Relaxed point defects in Zn2SiO4 (Pbca)

Each is one defect in a periodic cell, named by the atoms that it adds and removes. Nearby atoms may have rearranged, and its site needn't be the most stable one. Unless it was free, the lattice is the bulk crystal's, which may come from another functional.

One interstitial Ni atom (NiO64Si16Zn32, charge +1, atomic moments summing to 1 μB), relaxed in r2SCAN:
113
Lattice="-6.1083 0 -9.6763 -6.1083 0 9.6763 -6.1083 10.9044 0" pbc="T T T"
Ni -7.908 2.326 -8.531
Si -11.362 9.531 -8.535
Zn -9.504 7.211 -7.895
O -11.198 8.181 -7.611
O -9.76 5.33 -7.45
O -11.609 10.746 -7.462
O -7.196 2.699 -6.823
Zn -9.06 1.703 -6.447
Si -6.982 4.107 -5.956
Zn -10.128 4.798 -5.609
Zn -11.269 10.198 -5.623
O -13.123 9.836 -5.065
O -5.67 3.959 -5.009
O -8.284 4.39 -5.031
O -9.617 9.413 -5.031
O -12.708 6.959 -4.665
O -5.18 1.073 -4.637
O -8.688 1.494 -4.578
O -10.098 6.562 -4.625
Zn -7.019 0.694 -4.051
Zn -8.25 6.176 -4.042
Si -3.886 1.358 -3.693
Si -11.404 6.839 -3.691
Si -10.012 1.347 -3.635
Zn -9.504 9.161 -3.068
Zn -11.859 3.744 -3.049
Zn -5.777 3.715 -3.032
O -4.096 2.705 -2.766
O -11.197 8.189 -2.769
O -10.215 2.697 -2.721
O -9.766 0.108 -2.603
O -3.63 0.141 -2.625
O -11.647 5.625 -2.62
O -5.534 5.595 -2.616
O -6.683 0.155 -2.217
O -8.594 5.608 -2.215
O -7.146 2.72 -2.065
O -14.243 8.155 -2.076
O -8.14 8.173 -2.088
Zn -8.827 3.722 -1.79
Zn -12.571 9.173 -1.803
Zn -6.456 9.167 -1.824
Si -14.444 6.804 -1.159
Si -8.341 6.829 -1.154
Si -6.93 1.371 -1.148
Zn -10.027 0.646 -0.771
Zn -4.018 0.639 -0.811
Zn -11.274 6.173 -0.798
Zn -5.198 6.185 -0.797
O -2.107 1.094 -0.278
O -8.209 1.071 -0.187
O -11.688 1.441 -0.246
O -5.617 1.5 -0.183
O -13.142 6.52 -0.22
O -7.038 6.563 -0.213
O -15.741 6.909 -0.179
O -9.638 6.964 -0.173
O -2.64 3.881 0.219
O -8.696 3.974 0.182
O -11.288 4.388 0.201
O -5.228 4.404 0.206
O -12.65 9.408 0.17
O -6.552 9.452 0.15
O -16.148 9.788 0.23
O -10.051 9.831 0.238
Zn -13.127 4.793 0.762
Zn -7.071 4.796 0.787
Zn -8.215 10.107 0.827
Zn -14.296 10.183 0.798
Si -9.995 4.116 1.151
Si -3.981 4.124 1.188
Si -11.366 9.539 1.163
Zn -11.744 1.705 1.76
Zn -5.837 1.718 1.774
Zn -9.501 7.192 1.801
O -10.186 2.771 2.095
O -4.193 2.787 2.14
O -11.179 8.194 2.098
O -9.766 5.322 2.231
O -11.618 10.759 2.225
O -12.848 5.286 2.616
O -6.707 5.314 2.621
O -14.671 10.769 2.613
O -8.589 10.795 2.628
O -14.229 8.201 2.732
O -8.112 8.246 2.697
O -7.157 2.746 2.762
Zn -12.561 7.178 3.04
Zn -6.456 7.196 3.045
Zn -8.82 1.742 3.052
Si -6.959 4.095 3.688
Si -14.426 9.543 3.672
Si -8.317 9.559 3.68
Zn -10.118 4.741 4.059
Zn -11.273 10.167 4.054
O -8.262 4.373 4.624
O -13.121 9.813 4.609
O -5.655 3.972 4.662
O -9.613 9.402 4.654
O -5.16 1.07 5.037
O -8.691 1.497 5.015
O -12.695 6.926 5.006
O -10.091 6.521 5.05
Zn -7.032 0.701 5.555
Zn -8.239 6.145 5.617
Si -11.395 6.802 5.984
Zn -9.505 9.139 6.622
O -11.193 8.155 6.908
O -6.71 0.137 7.389
O -8.579 5.582 7.456
O -7.119 2.737 7.597
Zn -8.826 3.707 7.83
Si -6.874 1.354 8.447

One interstitial Ni atom (NiO64Si16Zn32, charge +3, atomic moments summing to 1 μB), loosely relaxed in r2SCAN:
113
Lattice="-6.1083 0 -9.6763 -6.1083 0 9.6763 -6.1083 10.9044 0" pbc="T T T"
Ni -7.014 0.548 -8.561
Si -11.321 9.568 -8.487
Zn -9.482 7.178 -7.911
O -9.781 5.317 -7.484
O -11.172 8.288 -7.49
O -11.692 10.86 -7.468
O -7.148 2.697 -6.836
Zn -8.907 1.815 -6.556
Zn -5.406 1.874 -6.532
Si -7 4.123 -5.99
Zn -10.112 4.825 -5.644
Zn -11.254 9.916 -5.568
O -13.105 9.835 -5.192
O -5.657 3.901 -5.058
O -8.277 4.395 -5.033
O -9.562 9.414 -4.954
O -5.176 1.05 -4.724
O -12.68 6.998 -4.673
O -8.707 1.465 -4.643
O -10.077 6.584 -4.633
Zn -7.073 0.644 -4.059
Zn -8.245 6.168 -4.063
Si -10.022 1.362 -3.667
Si -3.876 1.387 -3.714
Si -11.374 6.86 -3.688
Zn -11.84 3.788 -3.062
Zn -5.798 3.754 -3.032
Zn -9.494 9.208 -2.976
O -4.096 2.767 -2.861
O -11.177 8.226 -2.782
O -10.221 2.686 -2.697
O -9.814 0.121 -2.618
O -3.665 0.206 -2.601
O -5.503 5.634 -2.641
O -11.602 5.658 -2.601
O -6.695 0.147 -2.258
O -8.549 5.637 -2.21
O -7.147 2.724 -2.092
O -14.242 8.183 -2.122
Zn -8.823 3.723 -1.781
O -8.138 8.285 -1.847
Zn -12.571 9.167 -1.791
Si -6.939 1.365 -1.182
Si -14.434 6.844 -1.167
Si -8.288 6.79 -1.109
Zn -10.11 0.723 -0.771
Zn -5.133 6.123 -0.801
Zn -3.973 0.619 -0.71
Zn -11.262 6.156 -0.745
O -8.248 1.079 -0.243
O -2.11 1.1 -0.21
O -5.63 1.461 -0.212
O -13.131 6.538 -0.234
O -6.975 6.578 -0.174
O -15.74 6.991 -0.189
O -11.907 1.345 -0.131
O -9.565 6.957 -0.079
O -2.599 3.96 0.142
O -8.701 3.968 0.191
O -11.292 4.345 0.206
O -5.202 4.361 0.185
O -12.703 9.395 0.174
O -6.585 9.586 0.244
O -10.107 9.75 0.199
O -16.187 9.852 0.227
Zn -8.411 8.974 0.5
Zn -13.152 4.728 0.735
Zn -7.034 4.728 0.786
Zn -14.318 10.226 0.764
Si -3.894 4.097 1.122
Si -10.015 4.013 1.161
Si -11.417 9.51 1.157
Zn -5.738 1.751 1.742
O -4.077 2.747 2.049
Zn -9.656 7.024 1.991
O -10.134 2.63 2.059
O -11.215 8.176 2.104
O -11.601 10.766 2.184
O -9.806 5.181 2.293
O -8.345 10.899 2.395
O -8.131 8.289 2.499
O -12.864 5.29 2.585
O -6.74 5.33 2.612
O -14.743 10.712 2.601
O -7.073 2.765 2.747
O -14.261 8.175 2.761
Zn -8.659 1.7 2.966
Zn -12.612 7.16 3.036
Zn -6.465 7.17 3.038
Si -8.267 9.636 3.49
Si -6.928 4.111 3.694
Si -14.414 9.523 3.682
Zn -11.277 10.233 4.024
Zn -10.067 4.711 4.16
O -9.551 9.525 4.47
O -13.101 9.836 4.587
O -5.619 4.005 4.657
O -8.213 4.373 4.66
O -5.185 1.11 5.023
O -8.708 1.493 4.962
O -10.068 6.56 4.998
O -12.696 6.934 5.005
Zn -7.035 0.748 5.508
Zn -8.206 6.174 5.63
Si -11.37 6.834 5.949
Zn -9.451 9.188 6.511
O -11.155 8.222 6.818
O -6.777 0.173 7.362
O -8.603 5.632 7.442
O -7.14 2.773 7.559
Zn -12.5 9.231 7.728
Zn -8.865 3.761 7.844
Si -6.986 1.403 8.393

One interstitial Li atom (LiO128Si32Zn64, charge +1), relaxed in r2SCAN:
225
Lattice="0 10.9044 -9.6763 0 -10.9044 -9.6763 -12.2166 0 -9.6763" pbc="T T T"
Zn -11.803 1.704 -27.182
O -11.632 -0.165 -26.784
Zn -11.27 -0.718 -24.952
O -9.619 -1.488 -24.357
O -11.794 3.921 -24.418
O -11.291 1.077 -23.977
O -8.689 1.488 -24.006
Zn -7.039 0.695 -23.407
Si -11.379 -4.079 -23.041
Si -9.991 1.367 -23.034
Zn -9.498 -1.727 -22.386
Zn -11.887 3.706 -22.419
O -11.182 -2.733 -22.108
O -10.198 2.727 -22.124
O -11.631 -5.298 -21.974
O -3.618 0.145 -21.979
O -9.749 0.158 -21.957
O -11.63 5.584 -21.977
O -6.682 0.157 -21.569
O -8.125 -2.728 -21.425
O -7.144 2.724 -21.424
Zn -6.452 -1.73 -21.136
Zn -8.83 3.727 -21.147
Si -8.315 -4.081 -20.503
Si -6.943 1.373 -20.504
Zn -11.248 -4.732 -20.161
Zn -4.036 0.631 -20.17
Zn -10.1 0.704 -20.121
Zn -11.277 6.134 -20.141
O -7.016 -4.363 -19.564
O -8.24 1.086 -19.565
O -2.137 1.075 -19.592
O -11.77 -9.419 -19.512
O -9.614 -3.956 -19.524
O -11.745 1.5 -19.513
O -5.631 1.5 -19.533
O -9.635 6.944 -19.535
O -8.706 -6.925 -19.168
O -6.56 -1.468 -19.161
O -8.705 3.969 -19.175
O -11.308 -6.515 -19.143
O -10.073 -1.075 -19.129
O -3.957 -1.077 -19.114
O -11.306 4.373 -19.125
O -5.214 4.395 -19.14
Zn -7.047 -6.141 -18.567
Zn -8.225 -0.691 -18.568
Zn -7.078 4.788 -18.567
Zn -2.119 -0.754 -18.538
Li -2.193 2.367 -18.313
Si -10.008 -6.796 -18.198
Si -11.374 -1.359 -18.19
Si -5.268 -1.354 -18.177
Si -10.002 4.092 -18.192
Si -3.928 4.156 -18.199
Si -11.379 9.539 -18.197
Zn -9.495 -3.707 -17.552
Zn -3.397 -3.715 -17.552
Zn -5.768 1.742 -17.575
Zn -9.503 7.19 -17.564
Zn -11.872 1.742 -17.544
O -3.987 2.711 -17.361
O -10.19 -8.151 -17.263
O -11.182 -2.715 -17.269
O -5.073 -2.702 -17.255
O -10.189 2.743 -17.263
O -11.189 8.186 -17.281
O -9.778 -5.588 -17.122
O -3.65 -5.59 -17.114
O -11.619 -0.144 -17.121
O -5.491 -0.128 -17.112
O -9.749 5.309 -17.126
O -3.679 5.335 -17.115
O -6.709 -5.591 -16.734
O -8.559 -0.138 -16.734
O -2.459 -0.089 -16.718
O -1.116 2.723 -16.678
O -6.69 5.307 -16.734
O -7.144 -8.156 -16.592
O -8.124 -2.704 -16.59
O -2.022 -2.666 -16.615
O -7.118 2.736 -16.593
O -8.135 8.194 -16.593
Zn -8.805 -9.164 -16.297
Zn -6.45 -3.713 -16.299
Zn -0.348 -3.705 -16.309
Zn -8.818 1.742 -16.301
Zn -6.458 7.196 -16.3
Zn -2.832 1.724 -16.066
Si -6.954 -6.806 -15.665
Si -8.319 -1.353 -15.664
Si -2.214 -1.333 -15.663
Si -6.943 4.091 -15.666
Si -0.878 4.078 -15.709
Si -8.324 9.545 -15.665
Zn -10.12 -6.164 -15.292
Zn -3.999 -6.145 -15.284
Zn -11.269 -0.695 -15.293
Zn -5.178 -0.7 -15.275
Zn -10.103 4.761 -15.294
Zn -4.026 4.811 -15.27
O -2.177 4.344 -14.767
O -5.654 -6.931 -14.686
O -8.262 -6.531 -14.734
O -2.143 -6.524 -14.719
O -9.62 -1.482 -14.689
O -3.509 -1.457 -14.682
O -7.019 -1.068 -14.722
O -0.914 -1.067 -14.723
O -11.755 3.975 -14.689
O -5.642 3.96 -14.686
O -8.246 4.373 -14.735
O -7.02 9.827 -14.732
O -5.188 -9.823 -14.294
O -10.087 -4.387 -14.307
O -3.969 -4.359 -14.295
O -6.575 -3.962 -14.33
O -0.465 -3.946 -14.34
O -11.298 1.085 -14.297
O -5.17 1.086 -14.274
O -8.697 1.497 -14.329
O -10.077 6.537 -14.297
O -3.962 6.552 -14.279
O -6.569 6.942 -14.331
O -2.57 1.494 -14.203
Zn -8.231 -4.755 -13.741
Zn -2.115 -4.738 -13.746
Zn -7.047 0.707 -13.724
Zn -0.9 0.675 -13.686
Zn -2.113 6.129 -13.726
Zn -8.225 6.155 -13.734
Si -3.884 -9.538 -13.366
Si -11.382 -4.1 -13.364
Si -5.273 -4.084 -13.357
Si -10 1.367 -13.355
Si -3.912 1.361 -13.275
Si -5.273 6.83 -13.347
Zn -5.776 -7.186 -12.722
Zn -9.507 -1.731 -12.721
Zn -3.411 -1.723 -12.709
Zn -11.867 3.723 -12.726
Zn -5.777 3.734 -12.701
Zn -3.385 9.157 -12.74
O -4.084 -8.189 -12.435
O -11.186 -2.747 -12.443
O -5.083 -2.734 -12.428
O -10.198 2.717 -12.425
O -4.11 2.718 -12.375
O -5.076 8.183 -12.428
O -5.509 -5.303 -12.288
O -9.759 0.151 -12.284
O -5.515 5.613 -12.281
O -3.678 0.141 -12.224
O -8.573 -5.295 -11.903
O -2.456 -5.29 -11.903
O -0.58 0.147 -11.863
O -6.704 0.161 -11.893
O -8.568 5.61 -11.898
O -2.462 5.597 -11.896
O -8.134 -2.726 -11.756
O -2.03 -2.719 -11.761
O -2.023 8.168 -11.752
O -1.03 -8.184 -11.743
O -7.148 2.726 -11.748
O -1.032 2.718 -11.743
Zn -2.707 -7.163 -11.532
Zn -6.456 -1.724 -11.466
Zn -0.332 -1.739 -11.452
Zn -8.826 3.728 -11.465
Zn -0.336 9.151 -11.472
Zn -2.713 3.717 -11.44
Si -0.814 -9.558 -10.861
Si -8.334 -4.078 -10.835
Si -2.22 -4.066 -10.842
Si -6.954 1.375 -10.821
Si -0.833 1.374 -10.807
Si -2.215 6.815 -10.827
Zn -5.189 -4.713 -10.468
Zn -10.1 0.704 -10.453
Zn -3.996 0.712 -10.391
Zn -5.165 6.154 -10.445
O -7.032 -4.356 -9.893
O -0.898 -4.323 -9.923
O -8.257 1.092 -9.885
O -2.134 1.094 -9.869
O -0.909 6.537 -9.896
O -3.512 -3.975 -9.849
O -5.659 1.498 -9.837
O -3.513 6.947 -9.848
O -2.586 -6.921 -9.481
O -6.573 -1.477 -9.495
O -0.46 -1.484 -9.488
O -10.08 -1.068 -9.452
O -2.591 3.977 -9.48
O -0.465 9.434 -9.501
O -3.964 -1.083 -9.437
O -5.194 4.382 -9.448
Zn -0.916 -6.027 -8.929
Zn -8.223 -0.687 -8.892
Zn -2.107 -0.691 -8.89
Zn -0.937 4.764 -8.886
Si -5.277 -1.355 -8.513
Si -3.895 4.099 -8.509
Zn -3.401 -3.676 -7.882
Zn -5.771 1.745 -7.87
O -5.087 -2.71 -7.59
O -4.09 2.746 -7.588
O -5.523 -0.139 -7.445
O -0.631 -5.593 -7.075
O -8.581 -0.144 -7.057
O -2.457 -0.141 -7.059
O -0.602 5.318 -7.052
O -2.016 -2.713 -6.917
O -1.032 2.747 -6.911
Zn -0.333 -3.705 -6.619
Zn -2.711 1.743 -6.637
Si -2.212 -1.358 -5.994
Si -0.842 4.098 -5.985
Zn -5.168 -0.696 -5.618
O -0.908 -1.085 -5.057
O -3.515 -1.484 -5.022
O -0.471 -3.987 -4.663
O -2.584 1.498 -4.663
Zn -0.933 0.696 -4.084
O -0.583 0.136 -2.241

One interstitial Cu atom (CuO64Si16Zn32, charge +3), loosely relaxed in r2SCAN:
113
Lattice="-6.1083 0 -9.6763 -6.1083 0 9.6763 -6.1083 10.9044 0" pbc="T T T"
Cu -7.068 0.657 -8.51
Si -11.351 9.549 -8.531
Zn -9.492 7.211 -7.913
O -9.778 5.344 -7.492
O -11.767 10.848 -7.513
O -11.165 8.33 -7.442
O -7.149 2.708 -6.803
Zn -8.924 1.868 -6.483
Zn -5.417 1.858 -6.532
Si -6.991 4.137 -5.975
Zn -10.114 4.851 -5.653
Zn -11.257 9.85 -5.609
O -13.101 9.844 -5.206
O -5.652 3.923 -5.04
O -8.283 4.408 -5.036
O -9.555 9.421 -4.963
O -5.163 1.044 -4.733
O -12.688 7.001 -4.681
O -8.699 1.47 -4.595
O -10.083 6.596 -4.631
Zn -7.044 0.643 -4.066
Zn -8.248 6.177 -4.057
Si -3.872 1.381 -3.719
Si -11.385 6.866 -3.69
Si -10.026 1.349 -3.639
Zn -11.845 3.786 -3.061
Zn -5.79 3.754 -3.023
Zn -9.483 9.198 -2.991
O -4.096 2.752 -2.849
O -11.184 8.235 -2.792
O -10.242 2.666 -2.66
O -9.828 0.106 -2.595
O -3.66 0.198 -2.606
O -5.499 5.637 -2.645
O -11.619 5.661 -2.606
O -6.689 0.15 -2.256
O -8.582 5.605 -2.223
O -7.138 2.726 -2.084
O -14.24 8.181 -2.121
O -8.14 8.238 -1.894
Zn -6.37 9.196 -1.906
Zn -8.824 3.701 -1.775
Zn -12.571 9.17 -1.789
Si -6.936 1.366 -1.178
Si -14.442 6.844 -1.167
Si -8.303 6.761 -1.128
Zn -5.149 6.121 -0.799
Zn -3.991 0.609 -0.725
Zn -10.108 0.72 -0.748
Zn -11.271 6.156 -0.749
O -8.244 1.082 -0.243
O -2.136 1.1 -0.22
O -5.628 1.462 -0.204
O -13.141 6.54 -0.23
O -7 6.514 -0.193
O -15.753 6.997 -0.193
O -11.933 1.346 -0.118
O -9.576 6.957 -0.099
O -6.512 9.368 0.134
O -8.708 3.945 0.197
O -2.593 3.962 0.151
O -11.295 4.346 0.209
O -5.196 4.357 0.189
O -12.683 9.407 0.174
O -10.082 9.752 0.206
O -16.168 9.871 0.259
Zn -8.37 8.993 0.432
Zn -13.151 4.736 0.744
Zn -7.037 4.7 0.789
Zn -14.3 10.233 0.776
Si -3.89 4.109 1.13
Si -10.019 4.015 1.167
Si -11.398 9.515 1.159
Zn -5.724 1.751 1.751
Zn -9.641 7.039 1.967
O -10.144 2.642 2.084
O -4.075 2.769 2.073
O -11.209 8.176 2.099
O -11.583 10.768 2.188
O -9.797 5.195 2.284
O -2.269 0.052 2.423
O -8.131 8.323 2.477
O -12.853 5.295 2.589
O -6.733 5.339 2.609
O -14.723 10.733 2.608
O -7.067 2.775 2.741
O -14.252 8.192 2.746
Zn -8.657 1.715 2.982
Zn -12.608 7.168 3.028
Zn -6.484 7.185 3.025
Si -8.268 9.659 3.48
Si -6.919 4.119 3.692
Si -14.405 9.534 3.678
Zn -11.271 10.233 4.03
Zn -10.064 4.713 4.146
O -9.543 9.533 4.47
O -13.091 9.831 4.585
O -5.611 4.013 4.657
O -8.208 4.376 4.654
O -5.178 1.109 5.034
O -8.693 1.497 4.972
O -10.065 6.557 4.988
O -12.696 6.925 4.996
Zn -7.03 0.729 5.52
Zn -8.211 6.173 5.632
Si -11.367 6.833 5.938
Zn -9.449 9.186 6.512
O -11.15 8.223 6.793
O -6.782 0.151 7.372
O -8.606 5.627 7.446
O -7.144 2.757 7.554
Zn -8.865 3.754 7.851
Si -6.999 1.384 8.389

One interstitial Cu atom (CuO64Si16Zn32, charge -1), loosely relaxed in r2SCAN:
113
Lattice="-6.1083 0 -9.6763 -6.1083 0 9.6763 -6.1083 10.9044 0" pbc="T T T"
Cu -7.848 2.463 -8.617
Si -11.345 9.507 -8.545
Zn -9.456 7.188 -7.91
O -11.165 8.142 -7.645
O -9.784 5.32 -7.451
O -11.585 10.702 -7.454
O -7.167 2.664 -6.74
Zn -8.965 1.683 -6.493
Si -6.962 4.098 -5.932
Zn -10.094 4.781 -5.604
Zn -11.269 10.179 -5.612
O -5.644 3.983 -4.986
O -8.257 4.406 -4.997
O -9.603 9.401 -5.039
O -13.126 9.829 -5.046
O -5.182 1.07 -4.657
O -12.666 6.966 -4.68
O -8.696 1.497 -4.589
O -10.067 6.561 -4.633
Zn -7.022 0.713 -4.064
Zn -8.22 6.201 -4.035
Si -3.891 1.368 -3.714
Si -11.37 6.843 -3.699
Si -10.018 1.359 -3.649
Zn -11.878 3.745 -3.059
Zn -9.469 9.178 -3.073
Zn -5.785 3.73 -3.02
O -4.102 2.714 -2.789
O -11.162 8.193 -2.778
O -10.221 2.714 -2.739
O -9.766 0.131 -2.605
O -3.635 0.152 -2.646
O -11.617 5.626 -2.633
O -5.501 5.609 -2.61
O -6.682 0.17 -2.225
O -8.573 5.621 -2.209
O -7.157 2.73 -2.063
O -14.208 8.185 -2.081
O -8.113 8.179 -2.09
Zn -8.841 3.735 -1.799
Zn -12.529 9.193 -1.81
Zn -6.422 9.171 -1.82
Si -6.934 1.379 -1.151
Si -14.416 6.826 -1.176
Si -8.324 6.843 -1.15
Zn -10.038 0.672 -0.769
Zn -4.015 0.652 -0.821
Zn -11.254 6.178 -0.806
Zn -5.186 6.198 -0.785
O -2.109 1.054 -0.289
O -11.705 1.451 -0.252
O -8.208 1.067 -0.188
O -5.62 1.509 -0.191
O -13.119 6.548 -0.227
O -7.031 6.567 -0.201
O -15.718 6.933 -0.201
O -9.621 6.98 -0.173
O -2.692 4.017 0.12
O -8.705 3.953 0.175
O -11.281 4.401 0.176
O -5.265 4.411 0.21
O -12.642 9.408 0.165
O -6.541 9.423 0.152
O -16.146 9.792 0.206
O -10.051 9.83 0.217
Zn -13.127 4.818 0.763
Zn -7.097 4.791 0.786
Zn -14.298 10.172 0.78
Zn -8.201 10.15 0.802
Si -10.01 4.089 1.14
Si -3.982 4.136 1.149
Si -11.354 9.534 1.154
Zn -11.816 1.666 1.795
Zn -5.803 1.72 1.774
Zn -9.488 7.173 1.807
O -10.206 2.736 2.065
O -4.115 2.751 2.051
O -11.163 8.187 2.084
O -9.763 5.294 2.222
O -11.609 10.752 2.219
O -12.837 5.28 2.633
O -6.718 5.3 2.618
O -8.589 10.744 2.625
O -14.654 10.752 2.601
O -14.202 8.187 2.738
O -8.105 8.19 2.749
O -7.145 2.729 2.767
Zn -8.827 1.727 3.018
Zn -6.422 7.178 3.025
Zn -12.528 7.169 3.054
Si -6.946 4.082 3.685
Si -14.41 9.534 3.665
Si -8.312 9.528 3.691
Zn -10.092 4.735 4.061
Zn -11.264 10.182 4.054
O -5.635 3.964 4.647
O -8.238 4.37 4.635
O -13.116 9.821 4.61
O -9.615 9.394 4.661
O -5.169 1.077 5.032
O -8.699 1.504 4.989
O -10.072 6.529 5.035
O -12.667 6.956 5.022
Zn -7.039 0.716 5.554
Zn -8.213 6.178 5.581
Si -11.361 6.815 5.988
Zn -9.478 9.166 6.627
O -11.154 8.161 6.916
O -6.698 0.131 7.378
O -8.538 5.621 7.418
O -7.141 2.717 7.564
Zn -8.829 3.741 7.787
Si -6.888 1.346 8.438

One interstitial Cu atom (CuO64Si16Zn32, charge +2, atomic moments summing to 1 μB), loosely relaxed in r2SCAN:
113
Lattice="-6.1083 0 -9.6763 -6.1083 0 9.6763 -6.1083 10.9044 0" pbc="T T T"
Cu -7.051 0.723 -8.469
Si -11.322 9.559 -8.513
Zn -9.489 7.194 -7.904
O -9.774 5.325 -7.481
O -11.158 8.285 -7.477
O -11.671 10.818 -7.461
O -7.156 2.707 -6.791
Zn -5.426 1.824 -6.589
Zn -8.927 1.814 -6.526
Si -6.994 4.133 -5.96
Zn -10.107 4.826 -5.641
Zn -11.257 9.896 -5.636
O -13.104 9.828 -5.16
O -5.655 3.938 -5.028
O -8.28 4.408 -5.016
O -9.562 9.415 -4.984
O -5.175 1.073 -4.75
O -12.693 6.987 -4.687
O -8.694 1.456 -4.624
O -10.087 6.585 -4.637
Zn -7.04 0.647 -4.069
Zn -8.249 6.187 -4.047
Si -10.014 1.361 -3.657
Si -3.879 1.378 -3.733
Si -11.39 6.855 -3.699
Zn -11.854 3.763 -3.083
Zn -5.774 3.75 -3.016
Zn -9.487 9.195 -3.006
O -4.083 2.75 -2.856
O -11.188 8.218 -2.794
O -10.208 2.712 -2.733
O -9.811 0.135 -2.593
O -3.711 0.18 -2.638
O -11.633 5.643 -2.626
O -5.509 5.631 -2.624
O -6.71 0.149 -2.256
O -8.578 5.628 -2.216
O -7.136 2.731 -2.079
O -14.245 8.178 -2.103
O -8.147 8.238 -1.932
Zn -6.398 9.196 -1.882
Zn -8.823 3.727 -1.794
Zn -12.567 9.168 -1.802
Si -6.938 1.366 -1.178
Si -14.446 6.832 -1.163
Si -8.328 6.803 -1.12
Zn -11.286 6.135 -0.775
Zn -5.175 6.146 -0.782
Zn -3.96 0.642 -0.749
Zn -10.112 0.736 -0.739
O -2.137 1.137 -0.262
O -8.236 1.085 -0.231
O -11.863 1.389 -0.184
O -5.623 1.455 -0.214
O -13.144 6.532 -0.227
O -7.026 6.535 -0.181
O -15.754 6.976 -0.187
O -9.623 6.935 -0.122
O -2.6 3.974 0.147
O -8.721 3.943 0.185
O -11.31 4.343 0.214
O -5.208 4.365 0.198
O -12.672 9.4 0.165
O -6.498 9.384 0.159
O -10.082 9.76 0.201
O -16.15 9.851 0.243
Zn -8.33 9.273 0.644
Zn -13.155 4.731 0.754
Zn -7.058 4.715 0.773
Zn -14.295 10.221 0.757
Si -3.896 4.104 1.127
Si -10.027 4.021 1.16
Si -11.394 9.517 1.157
Zn -5.731 1.745 1.737
Zn -9.617 7.054 1.89
O -10.137 2.658 2.092
O -4.077 2.755 2.057
O -11.196 8.183 2.104
O -11.588 10.765 2.192
O -9.804 5.213 2.268
O -8.136 8.303 2.536
O -8.416 10.88 2.465
O -12.861 5.292 2.602
O -6.746 5.338 2.595
O -14.683 10.723 2.596
O -7.075 2.771 2.724
O -14.238 8.175 2.751
Zn -8.66 1.702 2.969
Zn -12.581 7.163 3.043
Zn -6.472 7.184 3.02
Si -8.291 9.634 3.553
Si -6.929 4.116 3.673
Si -14.398 9.524 3.674
Zn -11.267 10.227 4.035
Zn -10.073 4.724 4.126
O -9.566 9.49 4.539
O -5.622 4.007 4.635
O -8.218 4.369 4.636
O -13.091 9.819 4.59
O -5.177 1.104 5.03
O -8.698 1.481 4.958
O -10.072 6.544 5.015
O -12.691 6.929 5.01
Zn -7.031 0.723 5.53
Zn -8.216 6.161 5.627
Si -11.37 6.828 5.963
Zn -9.472 9.193 6.564
O -11.159 8.206 6.839
O -6.787 0.139 7.366
O -8.601 5.62 7.443
O -7.14 2.739 7.506
Zn -8.834 3.736 7.847
Si -6.972 1.384 8.395
